Relaxed structures: Fm-3m SrO(100) on I41/a CaZnF4(001)

2 cells of SrO(100) on 1 of CaZnF4(001), with [010] along [100]; the film is strained by +1.8% and +1.8% in the plane and −0.7% along its normal. The learned potential PET-MAD placed the film on the substrate, for up to three pairs of terminations. DFT then relaxed up to 6 Å on each side of the interface, with the rest of the substrate held and the rest of the film rigid, and the same atoms of each slab alone.

The interface (7 Ca, 28 F, 14 O, 14 Sr and 7 Zn atoms), relaxed in r2SCAN+rVV10:
70
Lattice="5.2394 0 0 0 5.2394 0 0 0 50.4" pbc="T T F"
F 1.107 1.304 7.542
F 4.13 3.938 7.543
Zn 5.238 0.001 8.349
Ca 2.618 2.621 8.55
F 3.884 0.942 9.392
F 1.35 4.298 9.394
F 1.386 1.712 10.302
F 3.85 3.537 10.301
Ca 2.618 0.003 11.205
Zn 5.237 2.623 11.261
F 4.291 1.244 12.212
F 0.95 3.996 12.212
F 1.665 1.271 12.978
F 3.575 3.968 12.978
Ca 0 0 13.976
Zn 2.62 2.62 13.976
F 3.968 1.665 14.975
F 1.271 3.575 14.975
F 1.271 0.955 15.708
F 3.968 4.285 15.708
Zn 2.62 0 16.706
Ca 0 2.62 16.706
F 3.575 1.348 17.705
F 1.665 3.891 17.705
F 0.955 1.348 18.438
F 4.285 3.891 18.438
Zn 0 0 19.437
Ca 2.62 2.62 19.437
F 3.891 0.955 20.435
F 1.348 4.285 20.435
F 3.84 3.593 21.21
F 1.452 1.68 21.254
Zn 0.026 2.666 22.076
Ca 2.651 0.003 22.271
F 4.469 1.168 22.959
F 0.888 4.046 23.078
F 3.464 4.088 24.192
F 1.965 1.212 24.411
Ca 0.009 0.061 24.772
F 4.614 2.054 25.408
Zn 2.753 2.658 25.472
F 1.353 3.964 25.8
Sr 2.619 0.011 27.532
O 2.706 2.522 27.517
O 5.108 0.054 27.635
Sr 0.064 2.671 27.578
Sr 5.234 0.021 30.083
O 0.023 2.639 30.109
Sr 2.642 2.622 30.089
O 2.596 5.23 30.054
O 0.004 0.009 32.633
Sr 2.624 0.009 32.633
Sr 0.004 2.629 32.633
O 2.624 2.629 32.633
Sr 0.004 0.009 35.19
O 2.624 0.009 35.19
O 0.004 2.629 35.19
Sr 2.624 2.629 35.19
O 0.004 0.009 37.747
Sr 2.624 0.009 37.747
Sr 0.004 2.629 37.747
O 2.624 2.629 37.747
Sr 0.006 0.01 40.306
O 2.62 0.006 40.308
O 0 2.626 40.308
Sr 2.625 2.63 40.306
Sr 2.622 0.007 42.827
Sr 0.002 2.627 42.827
O 2.622 2.619 42.767
O 0.002 5.239 42.767

The strained slab of Fm-3m SrO(100) alone (14 O and 14 Sr atoms), relaxed in r2SCAN+rVV10:
28
Lattice="5.2394 0 0 0 5.2394 0 0 0 28.8" pbc="T T F"
O 0.003 0.016 6.828
Sr 2.622 0.019 6.775
Sr 0.003 2.639 6.775
O 2.623 2.635 6.828
Sr 0.003 0.02 9.294
O 2.623 0.019 9.269
O 0.003 2.639 9.269
Sr 2.623 2.64 9.294
O 0.004 0.02 11.843
Sr 2.623 0.02 11.843
Sr 0.004 2.64 11.843
O 2.623 2.64 11.843
Sr 0.004 0.02 14.4
O 2.623 0.02 14.4
O 0.004 2.64 14.4
Sr 2.623 2.64 14.4
O 0.004 0.02 16.957
Sr 2.623 0.02 16.957
Sr 0.004 2.64 16.957
O 2.623 2.64 16.957
Sr 0.005 0.022 19.516
O 2.62 0.018 19.518
O 0 2.637 19.518
Sr 2.625 2.641 19.516
O 0.002 0.011 21.977
Sr 2.622 0.018 22.037
Sr 0.002 2.638 22.037
O 2.622 2.63 21.977
